Relaxed structures from a DFT study of an O vacancy near the interface of amorphous Al2O3 on amorphous InGaZnO4

They can include metastable forms and reference structures, such as a clean host or a free molecule. Learned potentials proposed many of the starting structures, and made any amorphous part.

A periodic cell (Al52Ga20In20O157Zn20), relaxed in HSE06:
269
Lattice="11 0 0 0 11 0 0 0 25.6374" pbc="T T T"
O 7.609 9.485 0.248
Ga 8.307 3.75 0.308
O 0.283 9.923 0.255
In 2.606 3.958 0.494
Zn 6.885 0.24 0.603
O 5.72 7.195 0.63
Zn 3.621 0.528 0.676
Ga 5.71 5.316 1.091
O 9.006 5.326 1.056
In 10.976 6.137 1.136
In 3.6 7.524 1.075
O 1.408 7.708 1.114
In 9.43 9.082 1.107
O 5.9 3.242 1.182
O 3.857 5.406 1.298
O 3.368 9.759 1.548
O 3.096 2.214 1.606
O 9.073 2.682 1.622
Zn 10.979 2.884 1.629
O 0.417 0.965 1.748
Zn 1.5 9.636 1.831
O 5.653 0.313 2.148
O 0.925 4.466 2.174
O 9.695 7.502 2.542
Ga 5.83 2.076 2.551
O 8.873 10.505 2.613
O 6.417 5.577 2.88
Zn 8.473 5.753 2.911
Ga 10.442 0.289 3.138
O 4.38 7.712 3.083
Ga 2.898 1.992 3.398
In 4.401 9.891 3.388
Zn 8.834 2.797 3.538
O 0.467 9.695 3.502
O 1.144 6.704 3.698
O 7.162 1.92 3.818
O 4.641 2.649 3.873
Ga 1.393 4.851 3.939
Zn 5.051 4.66 4.014
Ga 10.809 7.939 3.962
O 2.98 0.304 4.056
O 1.701 2.967 4.337
O 9.243 4.513 4.259
Zn 2.961 7.105 4.266
In 6.091 7.352 4.323
O 6.171 9.418 4.329
In 7.597 10.891 4.364
O 10.102 1.452 4.5
O 3.246 5.159 4.554
Zn 1.718 10.135 4.985
O 7.935 6.93 5.113
O 3.078 8.802 5.151
Ga 5.71 2.322 5.507
Zn 0.084 2.852 5.599
O 6.191 4.123 5.552
O 0.824 4.817 5.813
O 10.703 8.05 5.757
O 8.893 10.108 5.793
O 6.619 0.848 6.045
In 8.227 4.994 5.969
O 5.126 6.789 6.146
In 2.763 3.927 6.28
O 4.099 2.215 6.532
Zn 0.312 6.436 6.685
In 8.752 8.201 6.707
O 0.969 10.644 6.71
In 9.927 0.462 6.943
In 3.929 8.235 6.957
Zn 2.715 0.833 7.102
O 1.449 2.468 7.126
O 9.687 2.563 7.078
Zn 5.6 5.321 7.426
O 9.449 6.206 7.383
O 4.21 10.32 7.383
O 1.815 7.541 7.584
O 7.415 4.433 7.822
Ga 0.865 9.136 7.805
In 6.37 10.79 7.792
O 3.921 4.417 7.939
O 7.042 8.771 7.879
O 8.373 0.377 8.415
In 8.022 2.543 8.527
Ga 4.327 2.659 8.481
O 10.159 8.85 8.461
O 6.007 1.873 8.617
In 0.218 2.999 8.735
Zn 8.61 5.457 9.018
O 10.894 0.931 9.134
O 3.255 1.138 9.089
O 4.195 8.234 9.066
O 1.923 9.677 9.297
Ga 3.824 10.125 9.253
O 5.84 5.991 9.371
Zn 2.237 7.507 9.568
In 6.276 8.017 9.643
O 9.463 3.758 9.653
Zn 1.545 0.476 9.985
O 1.611 3.792 10.032
O 5.576 10.403 9.952
Ga 9.964 7.879 10.053
O 8.309 6.986 10.226
In 9.35 0.17 10.341
O 4.483 3.337 10.349
O 0.453 6.88 10.391
Ga 4.644 5.191 10.48
Zn 5.966 1.459 10.557
O 7.902 1.704 10.649
O 3.145 6.347 10.839
Ga 2.835 2.882 11.158
O 9.658 9.311 11.232
O 2.075 1.294 11.627
In 1.186 5.25 11.585
O 3.336 9.312 11.623
In 9.141 2.948 11.735
O 5.854 8.363 11.912
Zn 7.501 6.246 11.981
Ga 4.172 7.443 12.014
Zn 5.048 10.282 12.033
O 10.19 1.007 12.123
O 5.332 5.851 12.154
O 5.179 1.196 12.268
O 10.86 3.766 12.343
O 2.856 4.121 12.484
O 7.985 4.496 12.476
Ga 0.81 1.227 12.97
Ga 9.721 8.895 13.029
Ga 2.163 9.173 13.025
O 8.225 7.743 13.215
O 0.502 8.263 13.293
Zn 4.343 4.662 13.509
O 3.232 7.681 13.582
Ga 5.978 1.852 13.746
O 0.795 5.573 13.667
Ga 6.607 8.422 13.728
O 7.834 2.077 13.866
O 1.547 10.699 13.855
O 6.035 10.139 13.988
O 5.858 3.653 14.149
Al 0.054 4.012 14.124
Al 7.71 4.002 14.147
O 0.845 2.412 14.328
O 9.505 9.928 14.522
Al 0.705 7.007 14.568
O 9.408 3.926 14.899
O 7.39 5.587 15.054
O 3.469 9.578 15.249
In 8.713 0.787 15.349
O 5.105 1.307 15.335
O 4.111 5.768 15.288
O 5.724 7.677 15.258
Al 3.677 7.614 15.372
Al 5.004 10.531 15.363
O 10.217 7.221 15.475
Al 1.947 10.488 15.605
O 1.993 6.917 15.732
O 3.063 3.447 15.777
Al 5.786 5.756 15.884
O 0.687 4.309 16.004
Al 2.437 5.112 16.044
Al 8.662 6.474 15.975
Al 9.894 8.945 15.972
Al 1.371 2.541 16.083
O 2.237 1.023 16.307
O 0.54 9.622 16.331
Al 4.583 2.77 16.363
O 8.253 8.242 16.351
O 10.603 1.971 16.641
Al 9.821 3.62 16.696
O 5.713 4.143 16.797
O 5.55 9.786 16.858
Al 6.589 8.297 16.954
O 8.92 5.201 17.201
O 8.045 2.862 17.284
O 3.937 7.702 17.301
O 6.623 6.448 17.392
Al 7.261 4.4 17.638
O 2.5 5.27 17.816
O 2.767 10.216 17.76
Al 7.922 1.221 17.871
O 4.319 1.958 17.902
Al 4.204 9.319 17.925
O 1.603 2.659 18.072
Al 1.015 9.636 18.089
Al 2.649 1.105 18.161
Al 2.723 6.909 18.355
O 10.347 3.609 18.524
Al 10.915 1.862 18.588
O 1.396 8.008 18.587
O 10.23 9.162 18.578
O 6.516 0.556 18.652
Al 1.172 4.358 18.669
O 6.78 8.551 18.729
O 0.886 0.267 18.816
O 9.34 0.899 18.834
O 0.147 5.822 18.906
Al 9.484 5.12 19.23
Al 7.224 6.832 19.168
O 7.478 4.814 19.342
O 8.963 6.896 19.347
Al 10.715 7.507 19.303
Al 5.137 1.557 19.459
O 4.58 9.374 19.676
Al 9.515 10.36 19.675
Al 6.41 10.005 19.823
O 3.373 0.945 19.887
O 3.484 6.775 19.948
O 0.491 1.974 20.43
O 6.017 2.85 20.432
O 1.902 4.302 20.358
O 5.973 6.443 20.374
O 8.027 10.204 20.518
Al 0.988 0.262 20.72
Al 6.174 4.672 20.802
Al 4.868 7.804 20.779
O 5.598 0.405 20.875
O 2.084 9.816 20.854
Al 3.767 10.528 20.946
O 9.791 4.769 20.954
O 0.128 7.53 21.026
Al 2.973 5.526 21.077
O 10.471 10.422 21.103
Al 1.327 3.043 21.48
O 6.227 8.834 21.474
O 4.398 4.612 21.634
Al 6.627 1.715 21.807
Al 0.079 5.829 21.827
Al 1.682 8.226 21.789
O 3.626 8.281 22.021
Al 7.63 9.655 22.146
O 8.293 2.38 22.239
O 1.844 6.328 22.165
O 7.215 4.893 22.307
Al 8.902 4.238 22.4
O 1.022 0.529 22.535
O 2.715 2.5 22.512
O 0.454 4.012 22.637
O 3.881 10.974 22.74
Al 4.169 3.411 22.916
Al 10.637 10.287 22.886
O 7.018 0.143 22.996
O 9.088 9.108 22.997
O 5.644 2.461 23.104
O 9.809 5.978 23.1
Al 2.49 0.894 23.32
O 0.793 8.907 23.29
O 5.062 6.486 23.572
Al 4.168 7.943 23.645
Al 6.603 5.79 23.718
Al 5.372 10.858 23.693
Al 9.302 7.498 23.775
Al 8.729 1.752 23.857
O 10.016 0.554 24.181
O 9.336 3.564 24.196
O 7.604 7.195 24.195
O 5.391 9.163 24.25
Al 0.123 3.931 24.331
O 4.091 3.517 24.68
O 2.848 8.058 24.765
O 2.173 0.541 24.974
Al 5.743 2.689 25.005
Al 1.063 8.418 25.021
O 5.206 0.86 25.147
O 6.706 4.629 25.096
O 7.524 1.98 25.159
O 1.03 5.13 25.216
O 10.285 7.689 25.239
Al 6.583 8.246 25.202
O 0.584 2.571 25.341
Al 0.469 0.748 25.516

A periodic cell (Al104Ga40In40O315Zn40, charge +2), relaxed in HSE06:
539
Lattice="11 11 0 -11 11 0 0 0 25.6374" pbc="T T T"
O -3.415 9.48 0.177
O 7.594 9.459 0.208
O 0.277 9.896 0.249
O 0.265 20.89 0.204
Ga -2.679 3.744 0.302
Ga -2.698 14.844 0.388
In 2.578 3.965 0.508
In 2.623 14.937 0.52
O -5.3 7.215 0.642
O 5.691 7.205 0.627
Zn -4.098 11.231 0.63
Zn -7.474 11.549 0.64
Zn 6.948 11.217 0.673
Zn 3.573 11.517 0.671
In -1.601 9.07 1.046
In -1.584 20.066 1.05
Ga -5.287 5.324 1.057
O -2.005 5.318 1.081
In -0.045 6.119 1.131
In -7.431 7.517 1.089
In 3.58 7.528 1.054
O 1.394 7.686 1.093
Ga -5.319 16.334 1.092
O 1.382 18.715 1.132
O -5.143 14.226 1.184
O 5.867 14.201 1.163
O -2.017 16.392 1.159
In -0.03 17.141 1.187
O 3.833 5.411 1.302
O 3.863 16.395 1.294
O -1.906 2.672 1.61
Zn 0.006 2.858 1.59
O -7.665 9.816 1.574
O 3.336 9.794 1.594
O -7.941 13.204 1.627
O 3.079 13.179 1.641
O -1.904 13.712 1.615
Zn 0.011 13.88 1.644
O 0.401 0.926 1.695
O 0.396 11.954 1.745
Zn 1.461 9.597 1.839
Zn -9.545 9.665 1.81
O 0.929 4.455 2.168
O 0.938 15.474 2.192
O -5.195 11.285 2.293
O 5.815 11.274 2.327
O -1.349 7.53 2.512
O -2.191 10.555 2.481
O 8.799 10.576 2.464
O -1.328 18.571 2.55
Ga -5.186 13.098 2.569
Ga 5.815 13.096 2.562
O -4.608 5.574 2.847
Zn -2.549 5.796 2.932
O -4.628 16.576 2.872
Zn -2.548 16.861 3.01
O -6.71 7.705 3.08
O 4.287 7.702 3.074
Ga -0.626 11.27 3.093
Ga 10.367 11.3 3.067
In -6.724 9.887 3.447
Ga -8.148 13.025 3.428
Ga 2.863 13.003 3.442
Zn -2.147 2.865 3.514
O 0.411 9.704 3.497
In 4.268 9.87 3.479
Zn -2.148 13.859 3.526
O 0.417 20.742 3.492
O 1.055 6.703 3.691
O 1.065 17.718 3.729
O -3.828 13.035 3.81
O 7.166 13.05 3.817
O -6.392 13.666 3.878
O 4.613 13.667 3.873
Ga 1.348 4.863 3.959
Ga -0.267 7.957 3.953
Zn -6.007 15.673 3.985
Zn 5.008 15.675 3.965
Ga 1.368 15.874 3.975
Ga -0.232 19.004 3.972
In -3.614 10.905 4.133
In 7.38 10.897 4.123
O -8.074 11.358 4.129
O 2.913 11.339 4.163
O -1.693 4.551 4.269
Zn 2.87 7.108 4.253
In -4.982 7.332 4.279
In 6 7.326 4.296
O 1.659 14.005 4.349
O -1.685 15.538 4.285
Zn 2.885 18.125 4.282
O 1.645 3.003 4.363
O -4.972 9.391 4.395
O 6.023 9.381 4.422
O -0.887 1.458 4.475
O -0.882 12.443 4.483
O 3.208 5.178 4.569
O 3.226 16.187 4.564
O -3.108 6.906 5.009
Zn -9.381 10.21 5.023
Zn 1.6 10.161 5.048
O -3.102 17.895 4.983
O -8.029 8.847 5.126
O 2.958 8.809 5.14
O -2.257 10.068 5.505
O 8.746 10.064 5.496
Ga -5.303 13.401 5.507
Ga 5.743 13.408 5.482
O -4.83 15.201 5.532
O 6.19 15.215 5.514
Zn 0.138 13.94 5.639
Zn 0.121 2.962 5.666
O -0.39 8.103 5.745
O -0.363 19.132 5.771
O 0.848 4.913 5.885
O 6.587 11.868 5.934
O 0.869 15.897 5.894
In -2.758 5.01 5.961
O -4.421 11.885 5.951
In -2.765 16 5.956
O 5.064 6.837 6.141
O -5.925 6.858 6.13
In 2.777 4.043 6.376
In 2.809 15.034 6.36
In -1.231 11.532 6.489
In 9.752 11.55 6.475
In -2.37 8.232 6.561
O -6.872 13.328 6.585
O 4.177 13.335 6.568
In -2.357 19.23 6.564
Zn 0.26 6.539 6.728
O 0.796 10.719 6.732
O -10.197 10.751 6.709
Zn 0.28 17.53 6.71
In -7.122 8.32 6.919
In 3.853 8.282 6.941
O -1.282 2.617 7.035
O -1.248 13.599 7.026
Zn -8.269 11.941 7.11
Zn 2.798 11.939 7.074
O 1.523 13.506 7.141
O 1.481 2.543 7.191
O -6.825 10.41 7.32
O 4.16 10.386 7.294
Zn -5.364 5.414 7.386
O -1.631 6.328 7.386
Zn -5.374 16.393 7.394
O -1.62 17.315 7.351
O 1.705 7.69 7.639
O 1.732 18.689 7.594
In 6.378 10.815 7.665
In -4.642 10.852 7.697
O -3.579 4.449 7.798
O 7.059 8.81 7.822
O -3.94 8.853 7.827
O -3.574 15.438 7.791
Ga 0.809 9.31 7.941
Ga 0.782 20.287 7.864
O 3.978 4.499 8.013
O 4 15.506 7.992
O 8.439 11.427 8.148
O -2.56 11.435 8.159
In -2.897 13.566 8.482
In 8.088 13.569 8.519
Ga -6.599 13.719 8.545
Ga 4.45 13.733 8.524
O 6.097 12.873 8.646
O -0.856 9.099 8.73
O -4.918 12.906 8.659
In 0.278 14.037 8.742
O -0.878 20.068 8.675
In 0.215 3.042 8.797
Zn -2.457 5.536 9.034
O -6.799 8.326 9.01
O 4.182 8.318 9.029
Zn -2.45 16.539 8.995
O -7.679 12.185 9.107
O 3.361 12.194 9.095
Ga -7.14 10.218 9.21
Ga 3.886 10.221 9.183
O -5.073 6.125 9.311
O 5.918 6.101 9.304
O -9.056 9.796 9.276
O 1.985 9.789 9.348
O -0.078 1.137 9.579
Zn 2.239 7.585 9.596
In 6.274 8.135 9.648
In -4.703 8.152 9.631
O -0.038 12.158 9.576
O -1.518 14.831 9.574
Zn 2.274 18.649 9.555
O -1.574 3.816 9.655
O 5.689 10.371 9.802
O -5.342 10.411 9.871
O 1.63 3.904 10.028
In 9.352 10.918 9.985
In -1.619 10.956 10.001
O 1.716 14.895 9.955
Zn -9.362 11.543 10.063
Zn 1.674 11.551 10.078
Ga -1.014 7.945 10.221
Ga -1.025 18.918 10.176
O -2.675 7.087 10.271
O 4.582 14.453 10.35
O -2.668 18.032 10.258
Ga 4.686 5.281 10.373
O -6.499 14.42 10.378
Ga 4.719 16.306 10.398
O 0.518 17.992 10.393
O 0.475 6.946 10.464
Zn 6.136 12.237 10.549
Zn -4.852 12.395 10.582
O 8.084 12.507 10.595
O -2.889 12.56 10.579
O 3.202 6.4 10.769
O 3.215 17.454 10.794
Ga 2.922 14.013 11.113
Ga 2.84 3.01 11.171
O -1.343 20.369 11.344
O -1.291 9.424 11.377
In 1.289 16.372 11.511
In 1.153 5.297 11.629
O -7.662 9.371 11.578
In -1.722 13.95 11.597
O -8.83 12.386 11.686
O 2.264 12.407 11.666
In -1.827 2.835 11.755
O -5.126 8.499 11.948
O 3.349 9.345 11.874
Zn -3.421 6.318 12.016
Ga -6.773 7.531 12.001
Ga 4.172 7.477 12.012
O 5.849 8.436 11.954
Zn -3.498 17.208 11.963
O 5.402 5.886 12.068
O -5.59 5.968 12.09
Zn -5.983 10.342 12.091
O 5.258 12.198 12.239
O -0.038 14.875 12.175
O -0.042 3.59 12.316
O -5.707 12.211 12.264
O -2.889 4.547 12.407
Zn 4.966 10.312 12.378
O 2.901 15.242 12.449
O -2.991 15.416 12.362
O 2.792 4.213 12.533
O -0.761 12.171 12.657
O -0.87 0.99 12.807
Ga 0.927 1.305 13.018
Ga -8.852 9.192 12.966
Ga 1.065 12.29 13.013
Ga -1.254 9.024 13.184
Ga -1.297 19.954 13.158
O -2.75 7.859 13.276
O -2.739 18.701 13.273
O 0.51 19.322 13.309
Zn 4.371 4.735 13.412
Ga 2.252 9.119 13.36
Zn 4.396 15.804 13.425
O 3.162 7.347 13.516
O 0.472 8.339 13.507
O 0.493 5.613 13.635
O -7.71 7.785 13.579
O 0.875 16.673 13.635
Ga 5.963 12.99 13.696
O 7.809 13.172 13.74
Ga 6.623 8.389 13.751
Ga -4.372 8.524 13.77
Ga -5.05 12.848 13.836
O -9.316 10.728 13.853
O -3.204 13.071 13.937
Al 0.156 15.105 13.933
O 1.542 10.792 13.956
O -5.141 14.682 14.04
Al 0.058 3.969 14.108
Al -3.252 4.071 14.065
O 6.217 10.15 14.057
O -4.997 10.206 14.082
O 5.891 14.79 14.051
Al -3.281 14.953 14.052
O 1.056 13.606 14.248
O 0.998 2.466 14.381
In -1.479 12.181 14.624
O -1.482 14.975 14.64
Al 0.718 18.077 14.593
Al 0.592 6.972 14.661
O 9.545 9.902 14.709
O -1.591 10.064 14.705
O -1.592 3.814 14.849
In 9.289 12.028 14.795
O -3.566 5.636 15.013
O 3.089 9.218 15.12
O -3.597 16.468 15.058
O 5.696 7.531 15.195
O 4.141 16.797 15.244
O 4.047 5.639 15.297
Al 3.574 7.465 15.316
O -5.273 7.738 15.29
Al -7.288 7.642 15.371
O -7.491 9.569 15.434
O -5.944 12.321 15.42
O 5.292 12.435 15.384
Al -5.983 10.556 15.484
O -0.753 18.237 15.521
O -0.841 7.266 15.637
Al -9.046 10.457 15.591
Al 1.981 10.464 15.704
Al 6.146 10.892 15.658
O 2.034 17.928 15.727
Al -5.181 5.742 15.832
O 1.918 6.738 15.755
O 3.075 14.474 15.816
Al -5.269 16.63 15.789
O 3.02 3.341 15.941
Al -2.32 17.466 15.868
Al 1.404 13.598 16.018
O 0.678 15.335 16.044
Al 2.461 16.148 16.008
Al 1.363 2.473 16.141
O 0.634 4.239 16.065
Al 2.411 5.006 16.095
Al -2.419 6.536 16.095
Al -1.145 9.001 16.117
O 7.776 11.304 16.186
Al -1.13 19.918 16.203
O 2.2 12.067 16.346
O -0.475 12.974 16.288
O -2.822 19.151 16.308
O 0.622 20.539 16.314
O -2.802 8.333 16.418
O 0.479 9.7 16.399
O -8.795 11.934 16.409
Al 4.588 13.787 16.402
Al -1.162 14.702 16.438
O -0.523 1.859 16.453
Al -6.477 13.675 16.534
Al -1.222 3.564 16.653
O -2.901 13.979 16.68
O 5.528 9.678 16.757
O -5.351 15.048 16.786
O 5.709 15.158 16.772
Al 6.505 8.138 16.88
Al -4.46 8.303 16.985
O -5.426 9.864 17.021
O -1.993 16.218 17.107
O -2.111 5.141 17.178
O 8.012 13.796 17.212
O -4.322 6.438 17.336
O 3.925 7.619 17.266
O -7.02 7.67 17.316
O -4.409 17.303 17.338
Al -3.721 15.428 17.399
Al -3.741 4.313 17.609
O 2.754 10.171 17.634
Al 7.825 12.137 17.736
Al 4.19 9.261 17.814
O 2.617 16.256 17.795
O 2.474 5.182 17.865
Al -6.831 9.285 17.944
O 4.248 13.004 17.942
O -8.267 10.173 17.985
O 1.449 2.544 18.092
Al 1.006 9.586 18.104
O -6.79 12.862 18.113
Al -2.599 12.962 18.077
O 1.419 13.677 18.084
Al 1.007 20.524 18.071
Al 2.64 12.049 18.153
Al 2.718 6.841 18.331
Al -8.468 12.038 18.289
O -0.876 20.003 18.328
O -4.112 12.35 18.424
Al 2.781 17.888 18.368
O -0.745 3.516 18.477
O -1.232 14.191 18.523
O 1.319 18.834 18.502
O 1.387 7.948 18.578
O -0.794 9.085 18.564
O 6.408 11.502 18.585
O -1.508 11.72 18.633
Al -0.227 1.779 18.676
Al 1.113 4.278 18.656
O 6.719 8.425 18.66
O 9.22 11.805 18.725
Al 1.42 15.354 18.701
O -4.262 8.448 18.763
O -10.358 11.12 18.776
O 0.972 11.235 18.845
Al -0.046 12.796 18.759
O 0.093 16.491 18.843
O 0.104 5.738 18.895
Al -3.796 17.727 19.086
Al -1.561 5.048 19.2
Al -3.813 6.726 19.156
O -3.549 15.637 19.194
Al -1.618 15.912 19.198
Al -0.32 18.282 19.18
O -3.57 4.75 19.314
O -2.072 6.831 19.311
Al -0.307 7.427 19.277
Al -5.503 12.655 19.323
O -2.052 17.727 19.287
Al 9.535 10.271 19.549
Al 5.109 12.493 19.464
O 4.541 9.311 19.596
Al -1.584 10.276 19.62
O -6.542 9.085 19.697
Al 6.383 9.923 19.739
O 3.486 6.689 19.923
Al -4.742 9.706 19.93
O 3.361 11.866 19.876
O 3.413 17.631 19.986
O -8.277 11.867 20.117
O 1.856 4.196 20.339
O 5.993 6.346 20.334
O -5.679 11.21 20.316
O 0.283 1.902 20.448
O -5.071 6.352 20.375
O 8.025 10.087 20.401
O -3.105 10.204 20.442
O 1.96 15.184 20.403
O 0.461 12.914 20.491
O 5.982 13.782 20.454
Al -9.974 11.188 20.644
O -4.91 13.78 20.62
Al 4.859 7.726 20.712
Al 0.966 11.167 20.731
Al -6.229 7.65 20.823
O -8.986 9.592 20.815
O 2.055 9.739 20.843
Al -7.375 10.479 20.795
O 5.59 11.321 20.849
Al -4.837 15.624 20.828
Al 6.15 15.591 20.817
O -1.262 4.718 20.926
Al 3.769 10.43 20.929
O -1.249 15.666 20.934
O 0.111 18.368 20.901
Al 2.938 5.432 21.03
O 0.091 7.475 21.001
O -0.531 21.299 21.006
O -0.613 10.404 21.063
Al 2.954 16.441 21.177
Al 1.261 2.924 21.445
O 6.207 8.76 21.399
O -4.816 8.745 21.5
Al 1.301 13.973 21.545
O 4.377 4.552 21.62
O 4.392 15.548 21.708
Al 0.043 5.761 21.793
Al 1.655 8.148 21.765
Al 6.612 12.627 21.804
Al 0.017 16.757 21.778
Al 1.628 19.097 21.765
O 3.621 8.227 21.974
Al -4.254 12.856 22.019
O 1.819 6.26 22.116
O -7.442 8.076 22.07
Al 7.614 9.595 22.052
Al -3.42 9.656 22.11
O 8.264 13.33 22.239
O 1.753 17.204 22.2
O -3.805 4.831 22.312
O -3.785 15.848 22.326
Al -2.115 4.17 22.384
O -2.601 13.396 22.393
O -9.995 11.424 22.473
O 1 11.45 22.527
O -8.335 13.483 22.543
Al -2.066 15.26 22.46
O 0.398 3.947 22.597
O -7.118 10.943 22.613
O 2.685 13.437 22.554
O 3.876 10.913 22.732
O 0.361 14.924 22.66
O -4.181 11.162 22.784
Al -0.382 21.211 22.793
Al -0.404 10.252 22.868
O 7.01 11.071 22.949
O -1.941 20.053 22.935
O -1.972 9.125 22.981
Al 4.165 14.315 22.952
Al -6.887 14.403 22.954
O -1.212 5.952 23.073
O 5.616 13.331 23.128
O -1.238 16.94 23.057
Al -8.53 11.832 23.232
O -5.366 13.518 23.194
O 0.728 19.788 23.249
O 0.74 8.852 23.259
Al 2.476 11.806 23.31
O -5.94 6.43 23.643
O 5.035 6.43 23.576
Al 4.155 7.903 23.609
Al -4.388 5.747 23.721
Al -1.712 7.477 23.739
Al -6.859 7.871 23.681
Al -5.717 10.821 23.677
Al 5.376 10.823 23.7
Al -4.414 16.759 23.729
Al -1.716 18.472 23.751
Al 8.719 12.706 23.85
Al -2.145 12.846 24.032
O 10.009 11.507 24.129
O -1.683 3.529 24.193
O -3.407 7.176 24.17
O -5.641 9.132 24.213
O 5.376 9.116 24.208
O -0.961 11.545 24.22
O -3.41 18.161 24.186
Al 0.112 3.894 24.301
O -1.643 14.623 24.34
Al 0.157 14.93 24.381
O 2.832 8.053 24.735
O 4.095 14.442 24.706
O -6.945 14.504 24.718
O 2.824 19.044 24.791
O -8.846 11.491 24.896
Al 1.042 8.392 24.999
O 2.161 11.488 24.965
Al 5.737 13.596 25.034
Al 1.03 19.375 25.003
O -4.272 4.622 25.12
Al -5.287 13.659 25.053
O -4.284 15.64 25.143
O 0.994 5.103 25.2
O -0.737 7.673 25.209
Al -4.442 8.224 25.17
Al 6.566 8.225 25.176
O -5.828 11.811 25.159
O 5.216 11.77 25.211
O -3.491 12.929 25.181
O 7.522 12.929 25.165
O 1.048 16.135 25.247
O -0.736 18.637 25.223
O 0.575 2.533 25.306
Al 0.443 0.71 25.441
O 0.62 13.55 25.354
Al 0.475 11.719 25.532
